Relaxed structures from a DFT study of the asymmetric 70° grain boundary (1 0 1)/(-5 -1 -2) in Os2Al3-type Ru2Al3

They can include metastable forms and reference structures, such as a clean host or a free molecule. Learned potentials proposed many of the starting structures, and made any amorphous part.

A form of the boundary (162 Al and 108 Ru atoms), relaxed in r2SCAN:
270
Lattice="8.6425 0 -0.0032 0.2739 13.0108 -0.0065 2.4628 -5.9384 33.1596" pbc="T T T"
Al 0 0 0
Al 6.96 2.59 -0.003
Al 5.302 5.199 0.004
Al 3.602 7.796 -0.006
Al 1.944 10.404 0.001
Al 4.699 1.161 0.577
Al 3.032 3.758 0.58
Al 1.353 6.359 0.575
Al 8.316 8.965 0.577
Al 6.649 11.573 0.572
Ru 0.675 2.258 1.187
Ru 7.654 4.857 1.191
Ru 5.961 7.461 1.174
Ru 4.287 10.067 1.181
Ru 2.619 12.665 1.187
Ru 6.834 0.691 1.831
Ru 5.157 3.287 1.833
Ru 3.489 5.896 1.844
Ru 1.807 8.476 1.829
Ru 8.777 11.097 1.829
Al 2.818 1.796 2.417
Al 1.164 4.389 2.397
Al 8.13 6.99 2.403
Al 6.429 9.609 2.388
Al 4.766 12.211 2.389
Al 0.535 0.339 3.017
Al 7.509 2.947 3.029
Al 5.847 5.532 2.999
Al 4.13 8.157 3.044
Al 2.473 10.742 3.026
Al 5.214 1.491 3.584
Al 3.553 4.111 3.59
Al 1.887 6.663 3.639
Al 8.829 9.291 3.551
Al 7.165 11.914 3.592
Ru 6.5 7.811 4.13
Ru 4.844 10.443 4.149
Ru 2.916 0.003 4.178
Ru 1.229 2.611 4.181
Ru 8.258 5.202 4.182
Ru 7.34 1.033 4.87
Ru 5.668 3.621 4.862
Ru 2.269 8.813 4.866
Ru 0.632 11.401 4.868
Ru 4.039 6.198 4.964
Al 5.051 -0.407 5.435
Al 8.647 7.406 5.439
Al 6.99 9.91 5.391
Al 3.35 2.188 5.47
Al 1.773 4.631 5.503
Al 1.06 0.591 5.81
Al 6.48 5.865 5.759
Al 4.617 8.611 5.889
Al 7.932 3.365 6.01
Al 3.039 11.089 5.959
Al 7.363 -0.802 6.709
Al 5.753 1.869 6.662
Al 2.307 7.011 6.67
Al 9.272 9.789 6.755
Al 4.523 4.417 6.918
Ru 6.842 7.987 7.128
Ru 5.444 10.791 7.092
Ru 1.438 2.605 7.166
Ru 8.816 5.574 7.207
Ru 3.487 0.45 7.252
Ru 1.148 -0.966 7.839
Ru 2.764 9.189 7.769
Ru 7.894 1.372 7.916
Al 2.252 4.662 8.229
Al 4.597 7.222 8.3
Al 6.736 5.708 8.433
Al 3.782 11.252 8.693
Al 8.722 7.995 8.82
Al 5.531 0.6 8.887
Ru 3.254 2.471 8.894
Al 6.465 9.635 8.987
Ru 2.298 6.796 9.267
Al 7.2 3.247 9.43
Ru 4.664 4.889 9.449
Al 7.754 -0.866 9.451
Al 1.485 10.392 9.584
Al 0.864 1.791 9.922
Ru 4.016 9.051 10.022
Al 3.077 0.283 10.101
Ru 6.448 7.418 10.136
Al 8.858 5.677 10.161
Ru 5.377 -1.436 10.366
Al 4.855 2.713 10.788
Al 2.48 4.259 10.791
Ru 8.144 9.858 10.809
Ru 7.072 1.148 10.901
Al 1.784 8.327 11.081
Ru 0.967 -0.596 11.206
Al 4.105 6.759 11.221
Al 6.433 5.189 11.315
Al 3.491 10.908 11.532
Ru 8.714 3.635 11.592
Ru 2.624 1.962 11.856
Al 5.808 9.314 11.867
Al 8.069 7.668 12.026
Al 4.943 0.376 12.081
Al 7.207 -1.153 12.331
Ru 1.735 6.159 12.266
Ru 4.309 4.477 12.516
Al 6.613 2.905 12.74
Al 9.766 10.317 12.657
Al 8.879 1.345 12.895
Ru 3.445 8.71 12.9
Ru 5.935 6.985 13.11
Al 2.523 -0.172 13.195
Al 8.248 5.392 13.348
Ru 4.849 -1.752 13.419
Al 1.908 3.878 13.573
Ru 7.613 9.543 13.735
Al 4.2 2.329 13.797
Ru 6.534 0.752 14.005
Al 1.293 7.963 13.973
Al 3.574 6.414 14.182
Ru 9.012 -0.906 14.277
Al 5.867 4.868 14.443
Al 2.719 -2.508 14.557
Ru 8.204 3.267 14.649
Al 5.26 8.946 14.789
Ru 2.042 1.61 14.876
Al 7.525 7.391 15.019
Al 4.391 0.017 15.134
Ru 9.866 5.804 15.257
Al 6.657 -1.537 15.365
Ru 3.717 4.131 15.5
Al 9.208 9.94 15.618
Al 6.06 2.534 15.739
Ru 2.899 8.34 15.872
Al 8.335 0.999 15.97
Ru 5.38 6.662 16.124
Al 1.967 -0.534 16.199
Ru 4.309 -2.129 16.436
Al 7.737 5.065 16.361
Al 10.005 3.528 16.576
Ru 7.058 9.185 16.722
Al 3.63 1.991 16.796
Ru 5.987 0.394 17.034
Al 9.4 7.59 16.959
Al 3.032 6.057 17.188
Ru 8.468 -1.284 17.286
Al 5.307 4.522 17.419
Al 2.159 -2.884 17.539
Ru 7.65 2.925 17.657
Al 4.71 8.593 17.793
Ru 1.502 1.253 17.901
Al 6.976 7.039 18.024
Al 3.842 -0.335 18.138
Ru 9.325 5.446 18.281
Al 6.107 -1.89 18.369
Ru 3.164 3.789 18.509
Al 8.648 9.564 18.601
Al 5.5 2.188 18.715
Ru 2.355 7.962 18.881
Al 7.793 0.642 18.975
Al 10.074 -0.907 19.185
Ru 4.833 6.304 19.152
Ru 3.754 -2.487 19.422
Al 7.167 4.727 19.361
Al 9.459 3.178 19.585
Ru 6.518 8.809 19.738
Al 3.119 1.664 19.81
Ru 5.432 0.071 20.048
Al 8.844 7.228 19.963
Ru 7.922 -1.654 20.258
Al 2.488 5.711 20.263
Al 4.754 4.151 20.418
Al 1.601 -3.26 20.5
Ru 7.058 2.579 20.641
Al 4.16 8.209 20.826
Ru 9.632 0.897 20.892
Al 3.298 -0.612 21.131
Al 6.424 6.68 21.076
Al 5.559 -2.258 21.29
Ru 8.743 5.094 21.302
Al 7.876 -3.852 21.626
Ru 2.653 3.421 21.566
Al 4.934 1.867 21.842
Al 7.262 0.297 21.936
Ru 10.4 7.652 21.952
Al 9.583 -1.271 22.076
Ru 3.223 -2.801 22.349
Ru 4.295 5.908 22.257
Al 8.887 2.797 22.366
Al 6.512 4.344 22.37
Ru 5.99 8.492 22.791
Ru 4.919 -0.362 23.021
Al 2.509 1.38 22.997
Ru 7.351 -1.995 23.136
Al 8.29 6.774 23.056
Al 10.503 5.265 23.235
Al 9.883 -3.336 23.573
Ru 6.703 2.167 23.708
Al 4.167 3.809 23.728
Al 3.613 7.922 23.706
Ru 9.069 0.26 23.89
Al 4.902 -2.579 24.171
Al 2.645 -0.939 24.337
Ru 8.113 4.585 24.264
Al 5.836 6.456 24.27
Al 7.585 -4.196 24.465
Al 4.631 1.348 24.725
Al 6.77 -0.166 24.857
Al 9.116 2.394 24.928
Ru 3.473 5.684 25.242
Ru 10.219 8.022 25.318
Ru 8.603 -2.133 25.388
Ru 7.88 6.606 25.906
Ru 4.525 -0.931 26.03
Ru 2.551 1.482 25.951
Ru 9.929 4.451 25.991
Ru 5.923 -3.735 26.066
Al 6.844 2.639 26.239
Al 2.095 -2.732 26.403
Al 4.004 7.858 26.449
Al 9.06 0.045 26.488
Al 5.614 5.188 26.496
Al 3.435 3.691 27.148
Al 8.328 -4.033 27.199
Al 6.75 -1.555 27.269
Al 10.307 6.465 27.348
Al 4.887 1.191 27.398
Al 2.72 -0.35 27.719
Al 9.594 2.425 27.655
Al 8.017 4.868 27.688
Al 6.316 7.463 27.723
Al 4.377 -2.854 27.767
Ru 7.328 0.858 28.193
Ru 10.735 -4.345 28.289
Ru 9.098 -1.757 28.291
Ru 5.699 3.436 28.296
Ru 4.027 6.023 28.288
Ru 6.523 -3.387 29.009
Ru 4.867 -0.755 29.028
Ru 3.109 1.855 28.976
Ru 10.138 4.445 28.977
Ru 8.451 7.053 28.979
Al 9.48 0.393 29.519
Al 4.202 -4.858 29.565
Al 2.538 -2.235 29.606
Al 7.814 2.945 29.568
Al 6.153 5.565 29.573
Al 8.894 -3.686 30.131
Al 7.237 -1.101 30.113
Al 3.858 4.109 30.128
Al 10.832 6.717 30.141
Al 5.52 1.524 30.159
Al 8.549 5.261 30.741
Al 6.601 -5.155 30.769
Al 4.938 -2.553 30.769
Al 3.237 0.066 30.755
Al 10.203 2.667 30.761
Ru 2.59 -4.041 31.328
Ru 9.56 -1.42 31.329
Ru 7.878 1.16 31.314
Ru 6.21 3.769 31.324
Ru 4.533 6.365 31.327
Ru 8.748 -5.609 31.971
Ru 7.08 -3.011 31.976
Ru 5.406 -0.405 31.984
Ru 3.713 2.199 31.967
Ru 10.692 4.798 31.971
Al 4.718 -4.517 32.585
Al 3.051 -1.908 32.58
Al 10.015 0.698 32.583
Al 8.335 3.298 32.577
Al 6.668 5.895 32.581

A form of the boundary (153 Al and 102 Ru atoms), relaxed in r2SCAN:
255
Lattice="8.6425 0 -0.008 0.2739 13.0108 0.0068 3.9504 -3.0474 31.2427" pbc="T T T"
Ru 1.399 1.82 0.31
Ru 8.372 4.418 0.311
Ru 6.707 7.019 0.325
Ru 5.032 9.618 0.319
Ru 3.354 12.225 0.322
Al 7.703 0.321 0.913
Al 6.025 2.919 0.907
Al 4.35 5.527 0.921
Al 2.694 8.12 0.92
Al 1.009 10.727 0.931
Al 3.738 1.477 1.507
Al 2.069 4.079 1.507
Al 0.42 6.666 1.508
Al 7.374 9.282 1.522
Al 5.706 11.877 1.506
Al 1.476 0.038 2.074
Al 8.441 2.642 2.076
Al 6.783 5.218 2.063
Al 5.121 7.835 2.084
Al 3.439 10.436 2.076
Ru 6.1 1.141 2.676
Ru 4.425 3.727 2.684
Ru 2.754 6.332 2.686
Ru 1.095 8.929 2.702
Ru 8.05 11.544 2.686
Ru 1.905 2.174 3.324
Ru 7.268 7.322 3.329
Ru 3.878 12.563 3.327
Ru 8.888 4.762 3.377
Ru 5.553 9.963 3.357
Al 8.245 0.69 3.886
Al 6.567 3.288 3.901
Al 4.921 5.833 3.883
Al 3.264 8.488 3.888
Al 1.556 11.074 3.894
Al 4.297 1.811 4.464
Al 2.592 4.424 4.495
Al 7.952 9.581 4.489
Al 6.216 12.29 4.503
Al 0.941 7.029 4.562
Al 1.94 0.361 5.038
Al 5.73 8.097 5.033
Al 8.887 3.001 5.198
Al 7.26 5.506 5.17
Al 3.883 10.835 5.165
Ru 3.324 6.654 5.631
Ru 6.686 1.526 5.652
Ru 5.016 4.117 5.74
Ru 1.724 9.325 5.729
Ru 8.597 11.88 5.657
Ru 2.505 2.498 6.229
Ru 4.037 -0.054 6.342
Ru 6.137 10.368 6.27
Ru 7.768 7.641 6.397
Ru 9.4 5.145 6.511
Al 3.94 8.711 6.664
Al 8.683 0.878 6.978
Al 5.28 6.212 7.148
Al 8.461 9.817 7.208
Al 1.979 11.792 7.246
Al 6.23 -0.314 7.349
Al 4.981 2.088 7.295
Al 3.044 4.74 7.35
Al 1.81 7.346 7.438
Al 7.066 4.189 7.53
Al 9.466 3.103 8.028
Ru 3.985 10.573 8.063
Al 6.251 8.755 8.172
Ru 2.842 1.33 8.431
Ru 8.269 11.74 8.642
Al 8.418 6.989 8.718
Ru 4.817 3.948 8.85
Ru 7.235 1.966 8.851
Al 1.753 9.749 9.145
Al 3.932 8.152 9.303
Ru 6.169 6.594 9.43
Al 9.405 0.624 9.512
Ru 8.702 4.755 9.666
Al 5.807 10.863 9.749
Al 3.075 -0.8 9.842
Al 2.536 3.354 9.958
Ru 7.97 9.221 10.018
Al 4.73 1.718 10.245
Ru 1.763 7.415 10.248
Al 3.984 5.753 10.392
Al 6.945 0.099 10.468
Al 6.435 4.259 10.79
Ru 9.657 11.529 10.851
Al 8.704 2.681 11.014
Ru 3.523 9.947 10.982
Al 5.819 8.429 11.152
Ru 2.379 1.138 11.333
Al 8.048 6.796 11.409
Ru 4.879 -0.555 11.61
Al 1.669 5.264 11.591
Al 7.457 10.838 11.849
Ru 4.078 3.673 11.854
Al 9.765 9.256 12.017
Ru 6.56 1.953 12.098
Al 3.408 7.733 12.196
Al 8.882 0.393 12.424
Ru 5.685 6.201 12.416
Al 2.53 -1.14 12.697
Ru 8.21 4.492 12.713
Al 5.066 10.297 12.904
Al 1.916 2.946 12.983
Ru 7.399 8.698 13.094
Al 4.194 1.4 13.233
Ru 9.885 7.018 13.325
Al 6.476 -0.163 13.492
Al 3.57 5.446 13.558
Ru 9.076 11.239 13.729
Al 5.863 3.918 13.793
Ru 2.918 9.54 13.937
Al 8.138 2.374 14.057
Al 5.241 7.946 14.166
Ru 10.477 0.791 14.308
Al 7.513 6.412 14.39
Ru 4.319 -0.905 14.566
Al 9.802 4.892 14.65
Al 6.93 10.496 14.8
Ru 3.512 3.312 14.893
Al 9.206 8.946 15.019
Ru 5.998 1.641 15.154
Al 2.832 7.398 15.248
Al 8.341 0.044 15.408
Ru 5.174 5.822 15.491
Al 10.603 -1.515 15.616
Ru 7.664 4.159 15.757
Al 4.497 9.936 15.84
Al 10.006 2.582 16
Ru 6.84 8.34 16.094
Al 3.632 1.035 16.228
Al 5.908 -0.515 16.448
Ru 9.326 6.668 16.355
Al 3.036 5.088 16.598
Ru 8.518 10.885 16.682
Al 5.325 3.568 16.858
Ru 11.003 9.189 16.932
Al 7.597 2.034 17.081
Al 4.7 7.607 17.191
Ru 9.92 0.441 17.311
Ru 3.762 -1.259 17.519
Al 6.975 6.063 17.455
Al 9.268 4.535 17.69
Al 6.362 10.143 17.756
Ru 2.953 2.962 17.923
Al 8.644 8.58 18.015
Ru 5.439 1.283 18.154
Al 7.772 -0.317 18.344
Al 10.922 7.035 18.265
Ru 4.628 5.488 18.535
Al 10.308 11.12 18.551
Ru 7.153 3.779 18.832
Al 3.956 9.587 18.824
Al 9.429 2.247 19.052
Al 3.072 0.724 19.231
Ru 6.278 8.028 19.15
Al 5.38 -0.858 19.399
Ru 8.76 6.308 19.394
Ru 7.959 10.536 19.638
Al 11.169 4.717 19.657
Al 4.789 3.184 19.839
Ru 10.459 8.843 19.915
Al 7.018 1.551 20.096
Al 4.134 7.3 20.234
Ru 9.315 0.033 20.266
Ru 3.181 -1.549 20.397
Al 6.403 5.722 20.458
Al 5.893 9.882 20.78
Al 8.853 4.227 20.856
Ru 11.074 2.565 21
Al 8.108 8.262 21.003
Ru 4.868 0.76 21.23
Al 10.301 6.626 21.29
Al 9.763 10.78 21.406
Al 7.031 -0.883 21.499
Ru 4.136 5.225 21.582
Al 3.432 9.356 21.736
Ru 6.668 3.386 21.818
Al 8.905 1.828 21.945
Al 11.085 0.232 22.103
Ru 8.021 6.032 22.398
Ru 5.603 8.014 22.397
Al 4.419 2.992 22.53
Ru 4.569 -1.76 22.606
Ru 9.995 8.651 22.817
Al 6.587 1.225 23.076
Ru 8.853 -0.593 23.185
Al 3.371 6.877 23.22
Al 5.772 5.792 23.718
Al 11.028 2.634 23.81
Al 9.793 5.24 23.898
Al 6.607 10.295 23.899
Al 10.858 -1.812 24.002
Al 4.377 0.163 24.04
Al 7.856 7.892 23.953
Al 7.558 3.768 24.1
Al 4.155 9.102 24.27
Al 8.898 1.27 24.584
Ru 3.438 4.836 24.737
Ru 5.07 2.34 24.851
Ru 8.801 10.035 24.906
Ru 6.701 -0.387 24.977
Ru 10.332 7.483 25.019
Ru 11.114 0.656 25.519
Ru 7.822 5.863 25.508
Ru 4.241 -1.9 25.591
Ru 9.514 3.327 25.617
Ru 6.152 8.455 25.596
Al 8.954 -0.854 26.083
Al 5.578 4.474 26.078
Al 3.951 6.979 26.05
Al 7.108 1.883 26.215
Al 10.898 9.62 26.21
Al 6.621 -2.31 26.745
Al 11.897 2.951 26.686
Al 4.886 0.399 26.758
Al 10.246 5.556 26.753
Al 8.541 8.169 26.784
Al 6.271 6.692 27.347
Al 11.282 -1.093 27.354
Al 9.574 1.492 27.36
Al 7.917 4.147 27.365
Al 4.593 9.29 27.362
Ru 8.959 -2.582 27.921
Ru 7.285 0.017 27.891
Ru 5.57 2.659 27.919
Ru 3.95 5.219 27.871
Ru 10.932 7.806 27.924
Ru 11.742 1.051 28.546
Ru 4.788 -1.564 28.562
Ru 10.084 3.648 28.562
Ru 8.412 6.254 28.564
Ru 6.737 8.84 28.572
Al 9.399 -0.456 29.172
Al 7.716 2.145 29.164
Al 6.054 4.762 29.185
Al 4.397 7.338 29.172
Al 11.362 9.942 29.174
Al 7.132 -1.896 29.742
Al 5.464 0.698 29.726
Al 12.418 3.314 29.74
Al 10.769 5.902 29.741
Al 9.099 8.504 29.741
Al 11.829 -0.747 30.317
Al 10.144 1.861 30.328
Al 8.488 4.453 30.327
Al 6.813 7.062 30.341
Al 5.135 9.66 30.335
Ru 9.484 -2.245 30.926
Ru 7.806 0.362 30.929
Ru 6.131 2.961 30.923
Ru 4.466 5.562 30.937
Ru 11.439 8.16 30.938

A form of the boundary (156 Al and 104 Ru atoms), relaxed in r2SCAN:
260
Lattice="8.6425 0 -0.0028 0.2739 13.0108 -0.0118 2.229 -3.3796 31.8552" pbc="T T T"
Al 7.806 1.294 0.008
Al 6.119 3.873 -0.004
Al 4.458 6.505 0
Al 2.787 9.109 0.001
Al 1.1 11.688 -0.011
Al 3.866 2.463 0.574
Al 2.184 5.07 0.578
Al 0.52 7.668 0.57
Al 7.485 10.259 0.572
Al 5.811 12.862 0.578
Ru 1.505 0.958 1.183
Ru 8.468 3.553 1.178
Ru 6.793 6.155 1.185
Ru 5.137 8.758 1.177
Ru 3.449 11.366 1.172
Ru 4.317 4.581 1.84
Ru 2.634 7.194 1.823
Ru 7.94 12.374 1.837
Ru 5.992 1.98 1.853
Ru 0.964 9.799 1.853
Al 3.651 0.503 2.387
Al 1.992 3.101 2.383
Al 8.93 5.704 2.402
Al 7.29 8.291 2.388
Al 5.619 10.889 2.389
Al 8.333 1.63 3.021
Al 6.658 4.209 3.027
Al 4.985 6.866 3.016
Al 3.335 9.447 2.977
Al 1.631 12.063 3.026
Al 6.047 0.158 3.557
Al 4.403 2.776 3.629
Al 2.682 5.4 3.561
Al 1.02 8.027 3.592
Al 7.985 10.577 3.672
Ru 4.023 11.734 4.138
Ru 2.081 1.343 4.161
Ru 0.384 3.898 4.151
Ru 7.328 6.492 4.166
Ru 5.754 9.12 4.162
Ru 3.121 7.522 4.82
Ru 8.17 -0.282 4.881
Ru 4.817 4.938 4.858
Ru 6.504 2.204 4.999
Ru 1.548 10.153 4.958
Al 2.523 3.507 5.38
Al 4.259 0.765 5.474
Al 0.78 6.085 5.474
Al 7.82 8.489 5.497
Al 6.088 11.492 5.622
Al 3.988 9.712 5.693
Al 1.81 -0.455 5.848
Al 7.203 4.46 5.801
Al 8.882 2.048 5.931
Al 5.355 7.278 6.012
Al 3.18 5.788 6.626
Al 8.402 10.835 6.61
Al 4.821 3.16 6.673
Al 1.915 8.429 6.794
Ru 2.685 1.756 7.125
Ru 4.013 11.737 7.121
Ru 0.969 4.302 7.215
Ru 7.441 6.458 7.191
Ru 6.174 9.49 7.173
Ru 7.886 0.209 7.484
Ru 5.553 0.955 7.685
Ru 5.222 5.283 7.917
Ru 7.174 3.163 7.996
Al 8.223 8.522 8.158
Al 1.871 11.003 8.277
Al 4.048 9.49 8.398
Al 0.885 6.382 8.499
Al 0.796 2.015 8.553
Al 2.924 4.281 8.735
Al 5.92 11.754 8.812
Al 3.328 0.354 9.006
Ru 8.198 10.656 9.167
Al 5.017 2.905 9.411
Al 4.341 7.02 9.444
Ru 1.925 8.576 9.383
Al 7.191 1.324 9.662
Ru 0.858 -0.111 9.819
Al 8.946 4.088 9.94
Al 6.711 5.594 9.923
Al 6.134 9.443 10.093
Ru 3.644 11.174 10.118
Ru 2.622 2.36 10.318
Ru 5.113 0.631 10.712
Al 2.082 6.479 10.829
Al 8.374 8.068 10.776
Ru 4.276 4.926 10.869
Al 7.375 -0.872 11.014
Ru 6.838 3.252 11.196
Al 1.327 10.572 11.15
Al 3.694 8.973 11.301
Al 9.126 1.715 11.481
Ru 5.973 7.438 11.564
Al 2.737 0.098 11.766
Ru 8.499 5.742 11.799
Al 2.141 4.153 12.025
Al 5.299 11.465 11.966
Ru 7.621 9.977 12.208
Al 4.438 2.635 12.279
Ru 1.542 8.283 12.467
Al 6.725 1.123 12.592
Al 3.872 6.706 12.713
Ru 9.054 -0.491 12.814
Al 6.105 5.148 12.868
Ru 3.168 10.786 13.058
Al 8.399 3.632 13.167
Al 5.495 9.197 13.308
Ru 2.084 2.044 13.376
Al 7.793 7.683 13.529
Ru 4.571 0.342 13.646
Al 1.442 6.123 13.747
Al 6.9 -1.235 13.906
Ru 3.76 4.55 13.96
Al 9.456 10.221 14.125
Ru 6.244 2.902 14.234
Al 3.103 8.671 14.396
Al 8.596 1.293 14.502
Ru 5.449 7.064 14.618
Al 2.227 -0.261 14.725
Ru 7.92 5.416 14.848
Al 4.764 11.203 14.959
Al 1.626 3.818 15.094
Ru 7.11 9.611 15.197
Al 3.887 2.264 15.305
Al 6.157 0.74 15.548
Ru 9.595 7.925 15.454
Al 3.295 6.325 15.693
Ru 8.515 -0.862 15.793
Al 5.568 4.801 15.926
Ru 2.62 10.465 16.059
Al 7.84 3.278 16.16
Al 4.978 8.863 16.305
Ru 1.54 1.677 16.399
Al 7.248 7.338 16.548
Ru 4.025 -0.009 16.656
Al 9.509 5.784 16.759
Al 6.371 -1.6 16.894
Ru 3.215 4.186 17.005
Al 8.908 9.864 17.128
Ru 5.686 2.538 17.235
Al 2.539 8.309 17.351
Al 8.032 0.932 17.457
Ru 4.891 6.701 17.619
Al 1.679 -0.618 17.728
Ru 7.375 5.053 17.893
Al 4.235 10.837 17.947
Al 9.693 3.48 18.106
Ru 6.564 9.26 18.207
Al 3.342 1.919 18.324
Al 5.64 0.406 18.545
Ru 9.052 7.558 18.477
Al 2.736 5.971 18.686
Ru 7.967 -1.183 18.795
Al 5.03 4.454 18.985
Ru 2.081 10.093 19.039
Al 7.263 2.897 19.14
Al 4.41 8.479 19.261
Ru 9.593 1.319 19.386
Ru 3.514 -0.375 19.645
Al 6.697 6.967 19.574
Al 8.994 5.449 19.828
Al 5.836 -1.862 19.887
Ru 2.636 3.86 20.054
Al 8.398 9.504 20.087
Ru 5.162 2.164 20.289
Al 2.009 7.888 20.372
Al 7.441 0.629 20.552
Al 9.808 -0.969 20.703
Ru 4.297 6.351 20.657
Al 3.761 10.475 20.839
Al 9.053 3.124 21.024
Ru 6.859 4.676 20.984
Al 2.761 1.534 21.077
Ru 6.022 8.971 21.141
Ru 8.513 7.243 21.535
Ru 7.491 -1.571 21.735
Al 5.001 0.159 21.759
Al 4.424 4.009 21.93
Al 2.189 5.514 21.913
Ru 10.277 9.713 22.034
Al 3.944 8.279 22.191
Al 6.794 2.583 22.409
Al 6.118 6.698 22.442
Ru 9.21 1.027 22.469
Ru 2.937 -1.053 22.686
Al 7.807 9.248 22.847
Al 5.215 -2.152 23.041
Al 8.211 5.321 23.118
Al 10.339 7.588 23.3
Al 10.25 3.22 23.354
Al 7.087 0.113 23.455
Al 9.264 -1.4 23.576
Al 2.912 1.081 23.695
Ru 5.913 4.32 23.935
Ru 3.961 6.439 23.856
Ru 5.582 8.648 24.168
Ru 3.249 9.394 24.368
Ru 10.166 5.3 24.638
Ru 7.122 -2.134 24.732
Ru 4.961 0.113 24.68
Ru 3.694 3.145 24.662
Ru 8.45 7.847 24.728
Al 9.22 1.173 25.059
Al 2.733 -1.233 25.243
Al 7.955 3.815 25.227
Al 6.314 6.443 25.18
Al 5.78 2.325 25.841
Al 2.253 7.554 25.922
Al 9.325 10.057 26.005
Al 3.932 5.143 26.052
Al 5.047 -1.889 26.231
Al 7.147 -0.109 26.16
Al 3.315 1.113 26.356
Al 10.355 3.517 26.379
Al 6.876 8.837 26.379
Al 8.612 6.095 26.473
Ru 9.588 -0.55 26.895
Ru 4.631 7.399 26.854
Ru 8.014 2.08 27.033
Ru 6.318 4.664 26.995
Ru 2.965 9.885 26.972
Ru 7.112 -2.131 27.715
Ru 5.381 0.482 27.691
Ru 3.807 3.11 27.687
Ru 10.751 5.704 27.702
Ru 9.054 8.26 27.692
Al 3.15 -0.974 28.181
Al 6.732 6.827 28.223
Al 10.115 1.575 28.261
Al 8.453 4.202 28.292
Al 5.088 9.444 28.296
Al 9.504 -2.46 28.827
Al 6.15 2.736 28.837
Al 4.477 5.393 28.825
Al 2.802 7.973 28.832
Al 7.8 0.156 28.876
Al 10.848 3.898 29.448
Al 5.516 -1.287 29.463
Al 3.845 1.311 29.465
Al 9.143 6.502 29.469
Al 7.484 9.099 29.466
Ru 3.195 -2.771 30.016
Ru 10.171 -0.197 30
Ru 8.501 2.408 30.03
Ru 6.818 5.022 30.013
Ru 5.143 7.623 30
Ru 7.686 -1.763 30.681
Ru 5.998 0.844 30.676
Ru 4.342 3.448 30.668
Ru 2.667 6.05 30.675
Ru 9.63 8.645 30.67
Al 5.324 -3.259 31.275
Al 3.65 -0.656 31.281
Al 10.615 1.935 31.282
Al 8.951 4.533 31.275
Al 7.269 7.14 31.278
